Relaxed surfaces of B8O15H6 (Pc)

Miller indices refer to the conventional cell with roughly a = 21.1 Å, b = 4.6 Å, c = 4.1 Å, beta = 95.6°. A slab's termination, or an adsorbate's site, needn't be the most stable one. Unless it was free, the lattice is the bulk crystal's, which may come from another functional.

A (010) slab (48 B, 36 H and 90 O atoms), relaxed in r2SCAN+rVV10:
174
Lattice="4.1292 0 0 2.0644 20.9856 0 0 0 25.7935" pbc="T T F"
H 0.684 4.457 6.367
H 2.651 16.435 6.377
H 4.784 10.328 6.457
H 4.708 16.09 6.459
O 1.954 17.116 6.517
O 1.734 2.239 6.645
O 4.107 3.837 6.625
O 4.001 15.415 6.602
O 1.717 8.132 6.655
O 4.073 9.693 6.676
O 1.682 13.907 6.681
O 3.768 18.645 6.666
B 0.481 2.623 6.92
O 2.148 5.824 6.904
B 4.586 8.476 6.941
O 2.094 11.591 6.901
B 4.535 14.222 6.93
B 2.497 18.293 6.9
H 2.805 5.153 7.147
H 2.761 10.914 7.107
O 4.234 20.938 7.099
B 2.345 7.105 7.394
B 2.306 12.866 7.412
B 2.342 1.268 7.486
B 4.386 19.626 7.501
O 3.812 1.685 7.687
O 3.801 7.49 7.654
O 3.77 13.233 7.657
O 5.854 19.214 7.696
O 1.74 1.511 8.934
O 1.738 7.231 8.9
O 1.72 12.972 8.904
O 3.793 19.396 8.94
B 0.292 1.24 9.028
B 4.43 6.948 8.98
B 4.412 12.688 8.988
B 2.347 19.671 9.035
H 0.743 5.008 9.183
O 4.108 5.62 9.209
H 4.861 10.751 9.183
O 4.095 11.359 9.218
O 2.072 3.831 9.363
O 2.073 9.536 9.375
O 2.073 15.273 9.409
O 4.134 17.079 9.394
O 6.12 20.949 9.372
H 2.793 4.487 9.472
H 2.79 10.192 9.495
H 2.823 15.903 9.463
H 4.884 16.451 9.451
B 2.346 2.543 9.826
B 2.34 8.238 9.817
B 2.331 13.97 9.836
B 4.403 18.375 9.844
O 3.799 2.236 9.994
O 3.786 7.897 9.989
O 3.776 13.63 9.998
O 5.856 18.679 10.005
O 1.733 2.27 11.201
O 1.724 7.956 11.194
O 1.717 13.659 11.202
O 3.791 18.668 11.211
B 0.285 2.591 11.333
B 4.409 8.272 11.325
B 4.404 13.979 11.344
B 2.344 18.346 11.351
H 0.769 4.524 11.632
H 4.883 10.208 11.613
O 4.145 3.9 11.713
O 2.085 5.656 11.727
O 4.131 9.584 11.691
O 2.072 11.35 11.722
O 4.135 15.281 11.738
H 4.903 15.895 11.739
O 4.104 20.966 11.744
H 2.827 5.018 11.826
H 2.812 10.711 11.82
H 2.841 16.431 11.75
O 2.074 17.044 11.753
B 2.346 6.954 12.141
B 2.338 12.645 12.141
B 2.333 1.266 12.158
B 4.395 19.685 12.159
O 3.784 1.599 12.294
O 3.787 7.286 12.298
O 3.781 12.971 12.296
O 5.846 19.354 12.293
O 1.719 1.599 13.499
O 1.723 7.286 13.496
O 1.717 12.971 13.498
O 3.781 19.354 13.5
B 0.269 1.266 13.636
B 2.33 19.685 13.634
B 4.411 6.954 13.652
B 4.403 12.645 13.652
H 0.762 5.018 13.967
H 4.876 10.711 13.973
H 4.906 16.431 14.043
O 4.139 17.044 14.041
O 6.169 20.966 14.049
O 2.08 3.9 14.08
O 4.149 5.656 14.066
O 2.066 9.584 14.102
O 4.136 11.35 14.071
O 2.07 15.281 14.056
H 2.838 15.895 14.055
H 2.834 4.524 14.161
H 2.819 10.208 14.18
B 2.339 13.979 14.449
B 4.409 18.346 14.442
B 2.35 2.591 14.46
B 2.344 8.272 14.468
O 3.798 2.27 14.592
O 3.789 7.956 14.6
O 3.781 13.659 14.591
O 5.856 18.668 14.582
O 1.735 2.236 15.8
O 1.721 7.897 15.805
O 1.711 13.63 15.795
O 3.792 18.679 15.789
B 2.339 18.375 15.949
B 0.282 2.543 15.967
B 4.405 8.238 15.976
B 4.395 13.97 15.958
H 0.729 4.487 16.321
H 4.854 10.192 16.299
H 4.888 15.903 16.33
H 2.82 16.451 16.343
O 4.137 3.831 16.43
O 4.138 9.536 16.419
O 4.138 15.273 16.385
O 2.069 17.079 16.399
O 4.055 20.949 16.421
H 2.808 5.008 16.61
O 2.043 5.62 16.585
H 2.796 10.751 16.611
O 2.031 11.359 16.575
B 2.356 1.24 16.765
B 2.365 6.948 16.813
B 2.348 12.688 16.806
B 4.411 19.671 16.759
O 3.805 1.511 16.859
O 3.803 7.231 16.894
O 3.785 12.972 16.89
O 5.858 19.396 16.853
O 1.747 1.685 18.106
O 1.736 7.49 18.14
O 1.705 13.233 18.136
O 3.789 19.214 18.097
B 0.277 1.268 18.307
B 2.321 19.626 18.293
B 4.409 7.105 18.399
B 4.371 12.866 18.382
H 0.74 5.153 18.646
H 4.825 10.914 18.686
O 2.169 20.938 18.695
B 2.546 2.623 18.873
O 4.212 5.824 18.889
B 2.521 8.476 18.852
O 4.159 11.591 18.892
B 2.471 14.222 18.863
B 4.562 18.293 18.894
O 3.799 2.239 19.149
O 3.782 8.132 19.138
O 2.009 9.693 19.117
O 3.747 13.907 19.112
O 5.833 18.645 19.128
O 2.042 3.837 19.168
O 1.936 15.415 19.192
H 2.719 10.328 19.336
H 2.643 16.09 19.335
O 4.018 17.116 19.276
H 2.748 4.457 19.426
H 4.716 16.435 19.417

A (010) slab (48 B, 36 H and 90 O atoms), relaxed in r2SCAN+rVV10:
174
Lattice="4.1292 0 0 2.0644 20.9856 0 0 0 25.7934" pbc="T T F"
H 4.821 10.719 6.479
O 1.654 1.51 6.647
H 0.663 4.953 6.557
O 4.071 5.597 6.732
O 1.711 7.156 6.675
O 4.108 11.354 6.694
O 1.742 12.93 6.671
O 3.738 19.45 6.652
O 6.015 20.973 6.656
B 0.392 1.188 6.911
O 2.122 9.47 6.919
B 2.481 19.783 6.919
O 2.058 3.809 6.979
B 4.578 6.82 6.967
B 4.615 12.572 6.958
O 2.194 15.242 6.999
O 4.222 17.151 7.024
H 2.751 4.475 7.136
H 2.795 10.144 7.119
H 2.948 15.855 7.09
H 4.989 16.553 7.105
B 2.283 2.515 7.428
B 2.334 8.19 7.41
B 2.374 13.938 7.436
B 4.387 18.461 7.447
O 3.75 2.161 7.655
O 3.795 7.821 7.663
O 3.825 13.55 7.683
O 5.842 18.829 7.68
O 1.697 2.318 8.908
O 1.732 8.062 8.912
O 1.754 13.766 8.934
O 3.782 18.686 8.926
B 0.262 2.632 9.015
B 4.424 8.348 8.998
B 4.444 14.041 9.03
B 2.348 18.376 9.041
H 0.733 4.562 9.248
O 4.106 9.672 9.244
H 4.873 10.283 9.222
O 4.097 3.952 9.301
O 4.114 15.35 9.328
H 4.877 15.972 9.348
H 2.81 16.443 9.345
O 2.027 0.015 9.418
O 2.065 5.755 9.392
O 2.073 11.447 9.375
O 2.048 17.068 9.358
H 2.786 5.103 9.512
H 2.797 10.792 9.474
B 2.294 1.313 9.845
B 2.333 7.054 9.829
B 2.349 12.737 9.831
B 4.372 19.704 9.851
O 3.748 1.661 9.99
O 3.781 7.389 9.995
O 3.801 13.052 9.999
O 5.829 19.372 9.996
O 1.687 1.627 11.199
O 1.718 7.34 11.202
O 1.735 13.009 11.209
O 3.765 19.409 11.208
B 0.237 1.305 11.33
B 4.402 7.023 11.335
B 4.417 12.697 11.339
B 2.312 19.723 11.333
H 0.742 5.087 11.63
O 4.068 0.022 11.729
O 2.058 3.93 11.733
O 4.123 5.715 11.711
O 2.077 9.643 11.726
H 4.892 10.767 11.651
O 4.138 11.392 11.723
O 2.075 15.323 11.728
H 2.836 15.943 11.736
H 4.898 16.479 11.746
O 4.135 17.099 11.726
H 2.8 4.565 11.834
H 2.82 10.281 11.817
B 2.317 2.631 12.144
B 2.339 8.347 12.143
B 2.35 14.027 12.145
B 4.395 18.394 12.145
O 3.761 2.301 12.296
O 3.781 8.017 12.297
O 3.794 13.702 12.295
O 5.839 18.723 12.296
O 1.696 2.301 13.498
O 1.717 8.017 13.497
O 1.729 13.702 13.499
O 3.774 18.723 13.497
B 4.382 2.631 13.65
B 4.414 14.027 13.649
B 2.331 18.394 13.649
B 4.404 8.347 13.651
H 0.735 4.565 13.96
H 4.885 10.281 13.976
H 2.833 16.479 14.048
O 2.003 0.022 14.064
O 4.122 3.93 14.061
O 2.058 5.715 14.082
O 4.141 9.643 14.067
H 2.827 10.767 14.142
O 2.073 11.392 14.07
O 4.14 15.323 14.066
H 4.901 15.943 14.057
O 2.07 17.099 14.068
H 2.807 5.087 14.163
B 2.301 1.305 14.463
B 2.338 7.023 14.459
B 2.352 12.697 14.455
B 4.377 19.723 14.461
O 3.752 1.627 14.594
O 3.783 7.34 14.592
O 3.8 13.009 14.585
O 5.83 19.409 14.586
O 1.683 1.661 15.804
O 1.716 7.389 15.798
O 1.737 13.052 15.795
O 3.764 19.372 15.798
B 0.23 1.313 15.948
B 2.307 19.704 15.942
B 4.398 7.054 15.964
B 4.414 12.737 15.962
H 0.722 5.103 16.281
H 4.861 10.792 16.319
O 4.091 0.015 16.375
O 4.13 5.755 16.401
O 4.138 11.447 16.419
H 2.812 15.972 16.445
H 4.875 16.443 16.448
O 4.113 17.068 16.435
O 2.033 3.952 16.492
H 2.797 4.562 16.546
O 2.042 9.672 16.549
O 2.05 15.35 16.465
H 2.808 10.283 16.571
B 2.326 2.632 16.779
B 2.359 8.348 16.796
B 2.38 14.041 16.763
B 4.412 18.376 16.752
O 3.761 2.318 16.885
O 3.797 8.062 16.882
O 3.819 13.766 16.859
O 5.847 18.686 16.867
O 1.685 2.161 18.138
O 1.73 7.821 18.131
O 1.761 13.55 18.111
O 3.777 18.829 18.113
B 2.323 18.461 18.346
B 4.348 2.515 18.365
B 4.399 8.19 18.383
B 4.438 13.938 18.357
H 0.687 4.475 18.657
H 4.859 10.144 18.675
H 5.012 15.855 18.703
H 2.925 16.553 18.688
O 4.122 3.809 18.814
B 2.514 6.82 18.827
B 2.551 12.572 18.836
O 4.259 15.242 18.794
O 2.158 17.151 18.769
B 2.457 1.188 18.882
O 4.187 9.47 18.874
B 4.545 19.783 18.875
O 3.718 1.51 19.147
O 2.006 5.597 19.062
O 3.776 7.156 19.118
O 2.043 11.354 19.099
O 3.807 12.93 19.122
O 5.803 19.45 19.141
O 3.951 20.973 19.137
H 2.728 4.953 19.236
H 2.756 10.719 19.314

A (110) slab (48 B, 36 H and 90 O atoms), relaxed in r2SCAN+rVV10 with the first 71 atoms held:
174
Lattice="4.1292 0 0 2.0644 21.485 0 0 0 26.9169" pbc="T T F"
B 2.336 2.885 11.113
O 2.078 11.857 11.089
O 3.773 20.037 11.092
H 4.888 10.729 11.24
B 2.343 13.211 11.202
B 2.324 20.39 11.153
O 4.096 0.245 11.28
O 3.778 2.589 11.33
O 1.714 8.416 11.283
H 2.823 11.259 11.316
O 3.783 13.568 11.277
B 4.404 8.777 11.358
O 4.142 10.133 11.467
O 4.144 17.907 12.115
B 4.405 19.262 12.233
O 2.077 6.288 12.315
H 4.909 17.308 12.263
O 5.846 19.62 12.307
B 2.339 7.643 12.424
H 2.844 16.798 12.37
O 1.714 2.847 12.506
H 0.758 5.158 12.458
H 2.823 5.692 12.545
O 3.779 8.005 12.499
O 1.719 13.826 12.454
O 2.08 16.192 12.489
B 4.401 3.206 12.578
O 4.142 4.562 12.689
B 4.407 13.533 12.672
B 2.343 15.012 13.163
O 4.142 12.351 13.342
H 4.888 11.714 13.386
O 3.783 14.719 13.383
O 2.031 0.74 13.532
O 3.782 19.878 13.483
B 2.321 2.081 13.658
O 3.769 2.438 13.72
O 1.714 8.263 13.674
O 2.078 10.627 13.72
H 2.823 11.264 13.677
B 2.34 19.584 13.7
B 4.404 7.966 13.894
B 4.388 21.061 14.208
B 2.339 9.442 14.387
O 2.08 18.403 14.375
O 5.837 20.765 14.412
H 2.845 17.797 14.492
H 0.758 6.143 14.601
O 4.142 6.781 14.56
O 3.779 9.145 14.606
O 1.718 14.977 14.559
B 4.408 15.335 14.635
H 4.909 17.289 14.607
O 4.144 16.689 14.753
O 1.704 2.696 14.897
O 2.077 5.057 14.944
H 2.823 5.694 14.903
B 0.256 2.398 15.103
B 2.336 3.872 15.612
O 2.078 12.844 15.587
O 3.773 21.024 15.591
H 4.888 11.717 15.738
B 2.343 14.198 15.701
B 2.324 21.378 15.652
O 4.096 1.233 15.778
O 3.778 3.576 15.828
O 1.714 9.403 15.782
H 2.823 12.247 15.814
O 3.783 14.555 15.776
B 4.404 9.765 15.856
O 4.142 11.12 15.966
H 4.679 9.842 6.249
H 2.6 10.274 6.23
O 1.897 10.946 6.379
O 3.974 9.193 6.465
O 1.665 7.719 6.821
O 3.727 12.388 6.885
B 4.519 8.081 7.009
B 2.443 12.022 6.99
H 4.685 16.422 7.201
H 0.616 3.978 7.315
O 2.096 5.495 7.51
O 3.98 17.041 7.457
O 4.048 3.43 7.717
B 2.295 6.849 7.75
H 2.74 4.888 7.906
O 3.759 7.258 7.916
O 1.687 12.784 7.927
O 2.031 15.134 7.911
H 2.709 15.833 7.932
O 5.818 18.49 7.923
B 4.535 18.128 8.043
O 1.702 1.902 8.064
B 4.357 12.473 8.165
B 0.44 2.31 8.258
B 2.335 14 8.641
O 3.765 13.707 8.879
H 4.934 10.724 9.031
O 4.173 11.34 8.979
O 3.774 18.9 8.962
O 4.145 21.256 9.019
B 2.303 1.14 9.104
O 3.784 1.539 9.205
O 1.714 7.262 9.185
O 2.104 9.618 9.205
H 2.859 10.253 9.206
B 2.319 18.565 9.203
B 4.406 6.999 9.33
B 4.413 20.105 9.713
O 4.089 5.744 9.823
H 0.727 5.146 9.939
B 2.333 8.428 9.891
O 5.842 19.783 9.925
O 1.713 13.969 10.04
O 2.135 17.425 10.007
O 3.776 8.129 10.122
B 4.404 14.331 10.111
H 4.971 16.266 10.139
H 2.905 16.832 10.131
O 4.171 15.695 10.209
O 1.72 1.691 10.444
O 2.059 4.055 10.41
H 2.787 4.709 10.355
B 0.277 1.408 10.623
O 4.167 18.894 16.634
H 2.88 17.788 16.696
H 4.966 18.32 16.695
O 2.115 17.181 16.806
B 4.407 20.258 16.751
O 5.849 20.615 16.819
O 1.716 14.812 16.948
O 1.715 3.848 16.995
H 0.723 6.166 16.973
O 2.037 7.332 17.001
B 2.354 8.681 16.961
O 3.792 8.986 16.986
B 4.395 4.192 17.076
O 4.127 5.554 17.219
H 2.803 6.741 17.156
B 4.409 14.546 17.172
B 2.315 16.07 17.636
O 4.079 13.418 17.905
O 3.778 15.775 17.867
O 2.046 1.741 18.023
H 4.796 12.764 18.039
O 3.782 20.863 17.986
B 2.339 3.069 18.131
O 3.78 3.417 18.19
O 1.72 9.476 18.152
B 2.346 20.569 18.22
B 4.383 9.174 18.468
B 2.499 10.604 18.615
O 1.988 11.85 18.577
H 2.715 12.517 18.551
B 2.313 0.572 18.771
B 4.541 16.53 18.803
O 3.778 0.284 18.942
O 1.692 16.154 18.918
H 2.734 18.742 18.948
O 2.034 19.419 18.924
O 3.763 10.346 18.969
H 4.82 7.318 19.135
O 4.169 8.031 19.226
O 1.706 3.804 19.373
O 3.996 17.607 19.408
B 4.357 3.507 19.635
H 4.705 18.237 19.638
B 0.452 1.077 19.83
B 2.493 4.904 19.9
O 1.988 6.151 19.897
O 1.683 0.571 20.048
H 2.691 6.817 20.009
O 4.126 2.264 20.253
O 3.752 4.614 20.267

A (100) slab (16 B, 12 H and 30 O atoms), relaxed in r2SCAN+rVV10 with the first 34 atoms held:
58
Lattice="4.1292 0 0 0 4.6056 0 0 0 33.6449" pbc="T T F"
O 0.013 1.154 11.142
O 2.078 3.452 11.142
H 0.759 1.06 11.774
H 2.823 3.546 11.774
H 2.823 1.248 12.276
H 0.759 3.358 12.276
O 2.078 1.153 12.907
O 0.013 3.452 12.907
B 2.339 1.551 14.207
B 0.275 3.055 14.207
O 3.779 1.701 14.544
O 1.714 2.905 14.544
O 1.714 0.602 15.207
O 3.779 4.004 15.207
B 0.275 0.752 15.544
B 2.339 3.854 15.544
O 0.013 1.149 16.844
O 2.077 3.456 16.844
H 0.758 1.052 17.476
H 2.823 3.553 17.476
H 2.823 1.251 17.979
H 0.758 3.354 17.979
O 2.077 1.154 18.61
O 0.012 3.451 18.61
B 2.336 1.553 19.911
B 0.272 3.053 19.911
O 3.778 1.701 20.246
O 1.714 2.905 20.246
O 1.704 0.603 20.906
O 3.769 4.003 20.906
B 0.256 0.74 21.242
B 2.321 3.866 21.242
O 4.096 1.15 22.525
O 2.031 3.456 22.525
H 2.841 0.657 6.834
H 0.776 3.948 6.834
O 2.088 1.146 7.19
O 0.023 3.46 7.19
B 2.344 1.558 8.493
B 0.28 3.048 8.493
O 3.787 1.706 8.827
O 1.723 2.9 8.827
O 1.726 0.602 9.52
O 3.79 4.004 9.52
B 0.285 0.75 9.847
B 2.35 3.856 9.847
B 0.266 0.737 23.803
B 2.331 3.868 23.803
O 1.715 0.603 24.13
O 3.78 4.003 24.13
O 3.787 1.706 24.817
O 1.722 2.9 24.817
B 2.342 1.56 25.151
B 0.277 3.046 25.151
O 2.088 1.15 26.455
O 0.024 3.456 26.455
H 2.846 0.67 26.815
H 0.781 3.935 26.815
